Relaxed surfaces of AlO2H (Pmn21)

Miller indices refer to the conventional cell with roughly a = 2.8 Å, b = 4.2 Å, c = 4.7 Å. A slab's termination, or an adsorbate's site, needn't be the most stable one. Unless it was free, the lattice is the bulk crystal's, which may come from another functional.

A (010) slab (6 Al, 6 H and 12 O atoms), relaxed in r2SCAN+rVV10:
24
Lattice="2.8279 0 0 0 4.702 0 0 0 28.2094" pbc="T T F"
H 0 3.318 7.107
O 0 2.612 7.755
Al 1.414 2.395 9.015
O 0 1.545 9.842
O 1.414 3.932 9.881
Al 0 4.669 10.787
H 0 2.397 11.209
O 1.414 0.662 11.975
O 0 3.003 12.006
H 1.414 0.051 12.785
Al 1.414 2.312 13.168
O 0 1.567 14.112
O 1.414 3.918 14.097
Al 0 4.663 15.041
H 0 2.402 15.424
O 1.414 0.652 16.204
O 0 3.013 16.235
H 1.414 0.046 17
Al 1.414 2.318 17.422
O 0 1.581 18.328
O 1.414 3.896 18.367
Al 0 0.044 19.194
O 1.414 0.261 20.455
H 1.414 0.967 21.103
